Relaxed structures from a DFT study of N on O's site at the threading screw (c-type) dislocation in ZnO (P63mc)

They can include metastable forms and reference structures, such as a clean host or a free molecule. Learned potentials proposed many of the starting structures, and made any amorphous part.

The defect in the dipole's cell (NO335Zn336, charge -1), relaxed in r2SCAN:
672
Lattice="17.7143 -19.567 2.6031 20.9673 19.567 -2.603 0 0 10.4225" pbc="T T T"
O 27.65 12.119 -1.479
O 18.049 12.108 -1.401
O 16.468 14.874 -1.412
O 21.233 12.129 -1.263
O 24.446 12.129 -1.289
O 19.622 14.963 -1.168
Zn 14.757 10.249 -1.064
O 22.84 14.952 -1.1
Zn 27.7 10.235 -0.905
Zn 16.378 13.003 -0.864
Zn 26.092 7.429 -0.773
Zn 16.395 7.486 -0.847
Zn 18.003 10.247 -0.789
O 21.226 17.767 -0.845
Zn 19.611 7.445 -0.66
Zn 24.466 10.245 -0.709
Zn 21.226 10.252 -0.672
Zn 26.088 13.04 -0.695
Zn 19.601 13.065 -0.651
Zn 17.992 4.658 -0.568
Zn 22.854 7.445 -0.636
Zn 22.841 13.048 -0.591
Zn 17.959 15.866 -0.569
Zn 24.497 4.638 -0.532
Zn 21.237 4.657 -0.47
Zn 21.212 15.844 -0.409
Zn 19.628 1.883 -0.223
Zn 22.878 1.875 -0.219
O 5.125 4.649 -0.101
O 32.291 1.905 -0.035
Zn 24.443 -0.891 0.127
Zn 1.864 0.901 0.096
Zn 5.109 0.889 0.105
Zn 37.286 0.898 0.126
O 8.301 4.771 0.098
Zn 14.598 -0.885 0.201
Zn 27.653 -0.859 0.224
Zn 8.309 0.845 0.205
Zn 33.938 0.884 0.191
O 9.766 2.125 0.189
O 34.029 4.66 0.214
O 9.99 7.455 0.429
Zn 16.347 -3.662 0.533
Zn 26.065 -3.665 0.547
Zn 6.723 3.664 0.512
O 11.457 -4.646 0.632
O 11.645 4.645 0.618
O 11.597 10.256 0.569
O 30.987 -4.659 0.666
O 30.8 4.644 0.693
Zn 30.865 -1.529 0.812
Zn 11.537 1.543 0.77
O 13.214 7.466 0.796
Zn 27.61 -6.577 0.943
Zn 13.132 -3.589 0.873
Zn 32.482 3.577 0.921
Zn 9.825 3.923 0.94
Zn 8.279 6.579 0.868
O 29.239 7.445 0.919
O 14.812 10.275 0.917
Zn 29.167 -3.939 0.974
O 8.281 -4.617 1.104
O 32.794 -1.98 1.102
O 13.443 1.995 1.098
O 16.426 7.472 1.132
O 27.632 10.242 1.073
O 16.404 13.116 1.111
O 9.957 -1.717 1.216
O 27.621 4.615 1.159
O 14.833 4.698 1.151
Zn 11.539 6.528 1.229
O 26.029 7.438 1.204
O 18.02 10.287 1.189
Zn 11.565 -6.502 1.255
Zn 30.874 -6.514 1.318
O 29.295 1.713 1.255
Zn 30.918 6.481 1.348
O 19.612 7.444 1.318
O 22.825 7.446 1.345
O 21.221 10.273 1.307
O 24.43 10.27 1.27
O 19.617 13.107 1.328
O 26.039 13.088 1.286
Zn 9.95 -9.33 1.39
O 5.099 -4.618 1.414
O 17.993 4.613 1.412
Zn 13.141 9.345 1.389
O 22.826 13.087 1.387
O 17.999 15.931 1.411
Zn 9.973 -3.695 1.523
O 21.213 4.622 1.511
O 24.437 4.62 1.451
Zn 29.303 9.304 1.545
Zn 14.74 12.151 1.543
Zn 8.348 -6.517 1.626
O 6.712 -1.814 1.592
O 26.043 1.817 1.624
Zn 29.317 3.681 1.571
O 21.218 15.896 1.57
Zn 32.492 -3.802 1.69
O 3.496 -1.81 1.746
O 35.711 -1.762 1.665
O 16.353 1.771 1.679
Zn 13.147 3.83 1.671
Zn 27.696 6.501 1.71
Zn 14.755 6.592 1.665
Zn 16.367 9.358 1.709
O 19.59 1.809 1.759
O 22.829 1.813 1.764
Zn 26.063 9.306 1.81
Zn 27.664 12.076 1.76
Zn 17.965 12.157 1.833
Zn 16.303 14.985 1.798
Zn 17.973 6.525 1.913
Zn 19.592 9.332 1.896
Zn 22.831 9.327 1.934
Zn 24.447 12.122 1.942
Zn 6.755 -3.746 2.016
Zn 16.336 3.726 2.009
Zn 21.214 6.529 2.017
Zn 24.456 6.522 1.959
Zn 21.201 12.133 1.968
O 17.924 -0.991 2.097
O 21.197 -0.978 2.085
O 24.458 -0.982 2.116
O 1.867 0.985 2.079
O 5.132 0.983 2.093
O 37.273 1.005 2.109
Zn 26.096 3.742 2.059
Zn 19.56 14.943 2.067
Zn 22.821 14.914 2.131
Zn 3.499 -3.735 2.178
O 14.563 -1.047 2.235
O 27.683 -1.011 2.226
O 8.355 1.01 2.206
O 33.9 1.08 2.226
Zn 19.586 3.737 2.189
Zn 22.838 3.736 2.199
Zn 8.259 -0.928 2.292
Zn 33.978 -0.946 2.292
Zn 11.059 -0.645 2.275
Zn 30.396 0.629 2.314
Zn 27.604 0.925 2.309
Zn 14.633 0.961 2.302
O 19.586 -14.914 2.442
O 19.576 -3.752 2.375
O 22.831 -3.752 2.392
Zn 5.117 -0.959 2.45
Zn 21.196 17.698 2.383
O 16.318 -14.912 2.528
O 16.323 -3.753 2.512
O 26.085 -3.758 2.538
Zn 1.874 -0.947 2.489
Zn 37.3 -0.94 2.471
Zn 17.963 0.949 2.468
Zn 21.213 0.953 2.496
Zn 24.458 0.958 2.474
O 6.751 3.753 2.503
O 17.961 -12.131 2.636
O 21.208 -12.121 2.609
O 19.585 -9.326 2.647
O 17.965 -6.529 2.619
O 21.203 -6.528 2.563
O 24.422 -12.084 2.731
O 22.817 -9.309 2.68
O 24.452 -6.536 2.659
O 30.883 -1.127 2.744
O 11.543 1.117 2.712
O 14.717 -12.114 2.82
O 16.351 -9.338 2.763
O 14.725 -6.573 2.827
Zn 19.569 -1.828 2.808
Zn 22.825 -1.826 2.823
Zn 3.491 1.825 2.81
O 8.348 6.563 2.844
O 26.069 -9.341 2.867
O 27.675 -6.571 2.918
O 29.288 -3.874 2.922
O 13.08 -3.798 2.861
Zn 16.295 -1.806 2.865
Zn 26.052 -1.822 2.949
Zn 6.714 1.823 2.925
Zn 35.627 1.801 2.885
O 9.95 3.847 2.892
O 32.428 3.803 2.908
Zn 17.963 -15.884 3.011
Zn 21.201 -15.89 2.999
O 13.1 -9.321 3.025
O 9.99 9.313 3.025
O 11.467 -12.116 3.126
Zn 17.976 -4.622 3.131
Zn 21.203 -4.623 3.07
Zn 5.097 4.629 3.12
Zn 14.727 -15.906 3.171
Zn 19.591 -13.087 3.189
Zn 22.807 -13.087 3.24
Zn 19.596 -7.445 3.236
O 11.491 -6.51 3.236
Zn 24.433 -4.625 3.151
Zn 9.817 1.918 3.233
O 11.602 6.493 3.212
Zn 16.363 -13.093 3.289
Zn 17.991 -10.279 3.308
Zn 21.201 -10.264 3.273
Zn 22.808 -7.427 3.263
O 30.93 -6.496 3.299
Zn 14.777 -4.676 3.329
Zn 29.16 -1.933 3.253
O 30.845 6.503 3.33
Zn 24.398 -10.234 3.395
O 9.882 -9.314 3.368
Zn 16.394 -7.464 3.36
Zn 26.01 -7.459 3.448
Zn 13.196 -1.936 3.424
Zn 32.543 1.924 3.448
Zn 8.252 4.68 3.404
Zn 34.127 4.661 3.385
O 13.209 9.29 3.369
Zn 13.142 -13.082 3.532
Zn 14.768 -10.265 3.493
Zn 27.593 -4.673 3.457
O 9.768 -3.841 3.492
O 29.105 3.842 3.541
O 29.245 9.311 3.525
O 14.821 12.106 3.519
Zn 27.644 -10.237 3.649
O 8.251 -6.551 3.606
O 13.142 3.585 3.639
O 14.79 6.459 3.639
Zn 9.926 7.448 3.647
Zn 13.167 -7.457 3.656
O 32.492 -3.579 3.651
O 27.603 6.552 3.691
O 16.412 9.288 3.685
O 27.63 12.107 3.739
Zn 11.551 -10.274 3.801
Zn 29.254 -7.423 3.75
Zn 11.547 -4.627 3.83
O 26.019 9.325 3.788
Zn 11.543 10.263 3.803
O 18.018 12.123 3.808
O 16.416 14.957 3.768
Zn 30.828 -4.614 3.924
Zn 11.475 4.642 3.871
Zn 30.892 4.6 3.891
O 18.001 6.468 3.891
O 24.418 6.485 3.94
O 19.617 9.298 3.874
O 22.824 9.31 3.914
O 21.222 12.132 3.948
O 24.436 12.145 3.921
Zn 9.95 -7.462 4.022
O 6.681 -3.651 4.006
O 11.348 -1.38 3.986
O 30.681 1.403 4.008
O 16.372 3.648 3.986
O 26.016 3.658 4.049
O 21.213 6.487 3.995
Zn 13.124 7.445 4.043
O 19.608 14.959 4.049
Zn 29.308 7.436 4.134
Zn 14.751 10.254 4.149
O 22.837 14.958 4.112
O 3.467 -3.676 4.158
O 19.589 3.68 4.167
O 22.804 3.681 4.178
O 8.183 -0.796 4.272
O 34.063 -0.793 4.258
O 14.613 0.841 4.302
O 27.494 0.8 4.292
Zn 14.689 4.615 4.343
Zn 27.687 10.224 4.315
Zn 16.352 13.081 4.311
Zn 8.272 -4.768 4.385
Zn 9.559 -2.148 4.364
O 5.065 -0.879 4.429
O 37.315 -0.873 4.446
O 17.934 0.892 4.444
Zn 12.773 1.728 4.359
Zn 28.889 2.134 4.399
Zn 27.619 4.754 4.448
Zn 16.35 7.441 4.36
Zn 26.044 7.476 4.446
Zn 17.974 10.256 4.411
O 21.233 17.766 4.364
Zn 32.217 -1.716 4.474
O 1.861 -0.888 4.467
O 21.178 0.896 4.475
O 24.384 0.884 4.453
Zn 19.582 7.449 4.546
Zn 21.207 10.254 4.539
Zn 24.443 10.265 4.504
Zn 26.079 13.052 4.517
Zn 5.099 -4.657 4.639
Zn 17.938 4.646 4.645
Zn 22.826 7.455 4.578
Zn 19.583 13.059 4.559
Zn 22.828 13.055 4.62
Zn 17.939 15.858 4.644
Zn 21.196 4.664 4.74
Zn 24.438 4.657 4.678
O 19.589 -1.874 4.79
O 22.839 -1.878 4.805
Zn 35.618 -1.836 4.838
O 3.531 1.875 4.791
Zn 16.242 1.86 4.809
Zn 21.203 15.844 4.797
Zn 6.676 -1.875 4.914
O 16.349 -1.874 4.853
O 26.103 -1.87 4.932
O 6.824 1.861 4.909
Zn 26.003 1.875 4.948
O 35.705 1.892 4.87
O 17.961 -15.805 4.99
O 21.214 -15.816 4.98
Zn 3.468 -1.881 4.983
Zn 19.551 1.882 4.98
Zn 22.794 1.886 5.001
O 14.705 -15.806 5.148
O 24.483 -4.651 5.134
O 17.966 -4.648 5.111
O 21.219 -4.649 5.051
O 5.156 4.642 5.103
O 19.598 -13.035 5.167
O 22.835 -13.032 5.22
O 19.598 -7.443 5.216
O 22.844 -7.432 5.243
O 29.339 -1.929 5.171
O 10.151 1.881 5.163
O 16.348 -13.034 5.268
O 17.987 -10.257 5.286
O 21.219 -10.236 5.252
O 16.383 -7.484 5.337
O 14.791 -4.771 5.31
Zn 17.978 -0.886 5.319
Zn 21.215 -0.895 5.313
Zn 24.458 -0.888 5.346
Zn 1.891 0.902 5.307
Zn 5.152 0.891 5.321
Zn 37.33 0.899 5.326
Zn 17.946 -17.734 5.417
O 24.451 -10.229 5.372
O 26.084 -7.46 5.424
O 27.729 -4.675 5.426
O 13.327 -2.124 5.4
Zn 27.769 -0.881 5.442
Zn 14.78 -0.842 5.417
Zn 8.496 0.885 5.41
O 32.668 2.114 5.421
O 8.41 4.649 5.374
O 34.132 4.774 5.364
O 13.11 -12.996 5.508
O 14.733 -10.23 5.471
Zn 34.135 0.837 5.451
O 13.102 -7.456 5.64
Zn 19.603 -3.675 5.609
Zn 22.841 -3.681 5.62
O 10.004 7.442 5.627
Zn 19.589 -14.942 5.673
O 29.339 -7.465 5.73
Zn 16.367 -3.662 5.723
Zn 6.744 3.66 5.743
Zn 16.356 -14.95 5.765
Zn 21.203 -12.119 5.841
O 11.494 -10.256 5.782
Zn 17.997 -6.48 5.845
Zn 21.214 -6.478 5.797
O 11.447 -4.643 5.828
Zn 26.08 -3.662 5.775
O 11.635 4.642 5.844
O 11.597 10.242 5.783
Zn 17.991 -12.14 5.869
Zn 19.602 -9.301 5.879
Zn 22.812 -9.284 5.917
Zn 24.445 -6.473 5.895
O 30.971 -4.657 5.894
O 30.787 4.645 5.888
Zn 14.78 -12.12 6.04
Zn 24.398 -12.098 5.978
Zn 16.403 -9.336 5.997
O 9.878 -7.46 6.005
Zn 11.554 -1.542 5.98
Zn 30.901 1.484 6.003
O 13.202 7.441 6.02
Zn 26.039 -9.307 6.1
Zn 14.813 -6.579 6.077
Zn 27.666 -6.499 6.136
Zn 29.301 -3.593 6.127
Zn 9.96 3.586 6.084
Zn 8.333 6.494 6.062
O 29.232 7.472 6.117
O 14.81 10.25 6.127
Zn 13.266 -3.922 6.151
Zn 32.606 3.895 6.191
Zn 13.164 -9.331 6.254
O 9.65 -1.994 6.308
O 28.982 1.979 6.336
O 14.811 4.613 6.316
O 16.41 7.439 6.336
O 27.646 10.285 6.294
O 16.449 13.024 6.292
Zn 11.557 -12.141 6.368
Zn 11.554 -6.526 6.438
O 8.258 -4.693 6.361
N 32.462 -1.654 6.435
O 13.134 1.715 6.43
O 27.607 4.694 6.422
O 26.019 7.474 6.424
O 18.03 10.243 6.389
Zn 30.863 -6.482 6.546
Zn 11.524 6.499 6.466
Zn 30.904 6.506 6.535
O 19.618 7.431 6.526
O 21.229 10.267 6.519
O 24.433 10.285 6.483
O 19.633 13.092 6.54
O 26.057 13.105 6.497
Zn 9.953 -9.337 6.598
O 5.096 -4.605 6.62
O 17.993 4.617 6.629
O 22.83 7.444 6.557
Zn 13.141 9.323 6.598
O 22.841 13.091 6.599
O 18.034 15.923 6.636
Zn 13.118 3.694 6.735
O 21.221 4.618 6.721
O 24.441 4.615 6.658
Zn 14.755 12.128 6.734
Zn 32.443 -3.581 6.768
O 35.742 -1.784 6.83
O 16.38 1.814 6.806
Zn 14.742 6.515 6.838
Zn 29.311 9.328 6.758
O 21.247 15.896 6.777
Zn 8.336 -6.586 6.875
Zn 9.944 -3.828 6.88
O 6.74 -1.768 6.887
O 26.072 1.77 6.921
Zn 29.297 3.797 6.933
Zn 16.365 9.326 6.908
O 3.504 -1.803 6.965
O 19.596 1.813 6.963
O 22.836 1.808 6.983
Zn 27.688 6.576 6.959
Zn 26.073 9.345 7.029
Zn 18.005 12.098 7.042
Zn 16.425 14.836 7.034
Zn 17.973 6.528 7.122
Zn 19.607 9.315 7.108
Zn 22.842 9.326 7.146
Zn 6.753 -3.722 7.217
Zn 16.335 3.747 7.23
Zn 21.221 6.524 7.229
Zn 24.461 6.519 7.172
Zn 21.223 12.127 7.18
Zn 24.468 12.137 7.154
O 17.959 -0.98 7.308
O 21.22 -0.977 7.297
O 24.487 -0.993 7.331
O 1.9 0.986 7.29
O 5.169 0.995 7.305
O 37.331 1.004 7.312
Zn 26.1 3.719 7.26
Zn 19.603 14.927 7.273
Zn 22.851 14.918 7.341
O 17.987 -17.68 7.397
Zn 3.497 -3.73 7.395
O 14.736 -1.009 7.418
Zn 34.067 -0.942 7.437
O 8.531 1.049 7.444
O 34.121 1.053 7.442
Zn 19.592 3.74 7.395
Zn 22.846 3.734 7.417
Zn 8.457 -0.958 7.511
O 27.843 -1.047 7.488
Zn 31.351 -0.624 7.506
Zn 12.03 0.643 7.487
Zn 14.831 0.929 7.504
O 22.845 -3.758 7.601
O 19.594 -3.748 7.59
Zn 27.804 0.952 7.55
Zn 21.248 17.695 7.596
O 16.346 -14.908 7.745
O 19.607 -14.914 7.653
O 16.341 -3.751 7.714
Zn 1.877 -0.946 7.701
Zn 5.127 -0.945 7.676
Zn 37.307 -0.94 7.672
Zn 24.466 0.945 7.701
Zn 17.973 0.962 7.665
Zn 21.215 0.953 7.708
O 6.768 3.753 7.722
O 17.978 -12.128 7.848
O 21.227 -12.127 7.82
O 17.976 -6.53 7.827
O 21.214 -6.534 7.775
O 26.096 -3.758 7.756
O 19.597 -9.329 7.858
O 22.835 -9.325 7.895
O 24.46 -6.535 7.874
O 11.548 -1.12 7.924
O 14.754 -12.073 8.019
O 24.465 -12.129 7.953
O 16.368 -9.326 7.975
Zn 19.597 -1.824 8.025
Zn 22.849 -1.833 8.032
O 30.878 1.162 7.972
Zn 3.524 1.832 8.017
O 8.363 6.568 8.038
O 26.076 -9.347 8.076
O 14.746 -6.562 8.055
O 27.694 -6.577 8.112
O 13.142 -3.847 8.103
O 29.342 -3.797 8.118
Zn 16.375 -1.821 8.138
Zn 26.125 -1.809 8.106
Zn 6.798 1.806 8.075
O 10.012 3.795 8.073
O 32.494 3.861 8.143
Zn 17.983 -15.885 8.224
Zn 21.223 -15.89 8.208
O 13.106 -9.31 8.235
Zn 35.74 1.827 8.161
O 9.984 9.311 8.237
Zn 17.996 -4.626 8.332
Zn 21.219 -4.628 8.282
Zn 5.115 4.621 8.342
Zn 14.746 -15.909 8.366
Zn 19.605 -13.088 8.401
O 11.48 -12.103 8.352
Zn 19.606 -7.447 8.447
O 11.491 -6.491 8.422
Zn 24.449 -4.622 8.372
Zn 13.274 -1.918 8.445
O 11.6 6.504 8.448
Zn 16.376 -13.087 8.495
Zn 22.823 -13.096 8.454
Zn 18.002 -10.279 8.523
Zn 21.212 -10.269 8.485
Zn 22.821 -7.439 8.474
O 30.925 -6.518 8.529
Zn 32.635 1.91 8.451
Zn 8.314 4.671 8.541
O 30.845 6.493 8.517
Zn 24.42 -10.265 8.599
O 9.886 -9.286 8.579
Zn 16.414 -7.46 8.586
Zn 26.028 -7.458 8.644
Zn 14.84 -4.679 8.616
Zn 27.649 -4.666 8.587
Zn 9.896 1.934 8.636
O 13.209 9.304 8.578
Zn 14.783 -10.235 8.709
Zn 29.253 -1.925 8.665
O 13.324 3.836 8.706
Zn 34.192 4.669 8.665
O 29.25 9.295 8.737
O 14.835 12.099 8.717
Zn 13.193 -13.004 8.763
O 8.304 -6.457 8.85
O 32.641 -3.824 8.768
O 9.95 -3.585 8.849
O 14.842 6.546 8.819
Zn 27.644 -10.256 8.857
Zn 13.168 -7.444 8.857
O 29.294 3.584 8.902
O 27.656 6.462 8.933
Zn 9.923 7.447 8.869
O 16.433 9.318 8.889
Zn 11.553 -10.252 9.015
Zn 29.25 -7.439 8.968
Zn 11.545 4.623 9.043
O 26.044 9.294 9.005
Zn 11.538 10.254 9.012
Zn 11.616 -4.64 9.082
Zn 30.884 -4.617 9.085
Zn 30.97 4.617 9.141
O 18.023 6.477 9.104
O 19.637 9.292 9.087
O 22.839 9.301 9.125
O 6.72 -3.645 9.195
O 11.744 1.375 9.2
O 26.063 3.646 9.238
O 16.413 3.65 9.22
O 21.235 6.481 9.207
O 24.443 6.47 9.15
Zn 13.141 7.455 9.235
Zn 9.969 -7.44 9.255
O 31.043 -1.271 9.28
O 3.5 -3.674 9.373
O 19.628 3.678 9.374
O 22.846 3.677 9.394
Zn 29.325 7.424 9.365
O 8.477 -0.838 9.511
O 34.25 -0.768 9.466
O 14.912 0.795 9.485
Zn 6.74 -7.431 9.569
Zn 8.401 -4.611 9.553
Zn 32.835 -2.084 9.566
Zn 10.313 -1.727 9.569
O 27.82 0.839 9.55
O 18.033 0.882 9.645
Zn 29.695 1.7 9.6
Zn 13.534 2.144 9.577
Zn 27.753 4.599 9.609
Zn 14.818 4.765 9.599
O 1.909 -0.889 9.68
O 5.156 -0.888 9.652
O 37.381 -0.864 9.651
O 21.245 0.895 9.687
O 24.493 0.889 9.678
Zn 5.148 -4.637 9.852
Zn 6.846 -1.855 10.017
O 19.565 -1.871 10.006
O 22.824 -1.877 10.014
Zn 26.195 1.848 10.049
O 3.497 1.877 9.999
O 16.272 -1.861 10.122
O 26.065 -1.883 10.094
Zn 35.738 -1.847 10.11
O 6.741 1.876 10.063
Zn 16.417 1.876 10.128
O 35.627 1.878 10.146
O 17.981 -15.802 10.204
O 21.229 -15.81 10.188
Zn 3.533 -1.874 10.185
O 17.937 -4.64 10.315
O 21.201 -4.647 10.262
O 14.735 -15.793 10.353
O 19.598 -13.027 10.379
O 22.834 -13.041 10.433
O 19.579 -7.436 10.427
O 24.458 -4.654 10.353
O 12.947 -1.884 10.376
O 16.353 -13.018 10.476
O 17.971 -10.236 10.501
O 21.209 -10.236 10.463
O 22.826 -7.436 10.452
Zn 17.94 -0.889 10.536
Zn 21.2 -0.897 10.524
Zn 17.988 -17.731 10.634
O 24.435 -10.244 10.575
O 26.044 -7.499 10.622
O 16.341 -7.438 10.562
O 27.627 -4.79 10.566
O 14.682 -4.651 10.585
O 29.087 -2.157 10.642
O 13.13 -12.997 10.738
O 14.729 -10.219 10.687
O 13.085 -7.447 10.837
Zn 19.583 -3.676 10.818
Zn 22.823 -3.679 10.833
Zn 19.607 -14.934 10.884
Zn 16.383 -14.931 10.967
O 11.492 -10.252 10.993
O 29.324 -7.465 10.953
Zn 21.202 -6.476 11.006
Zn 17.994 -12.123 11.079
Zn 21.208 -12.118 11.052
Zn 19.597 -9.295 11.09
Zn 22.807 -9.288 11.124
Zn 17.982 -6.471 11.064
Zn 24.429 -6.48 11.099
Zn 24.406 -12.116 11.176
Zn 16.388 -9.3 11.21
O 9.888 -7.45 11.231
Zn 14.794 -12.102 11.265
Zn 26.019 -9.337 11.311
Zn 14.757 -6.496 11.274
Zn 13.159 -9.314 11.467
Zn 11.555 -12.139 11.568
O 17.952 -17.683 12.616
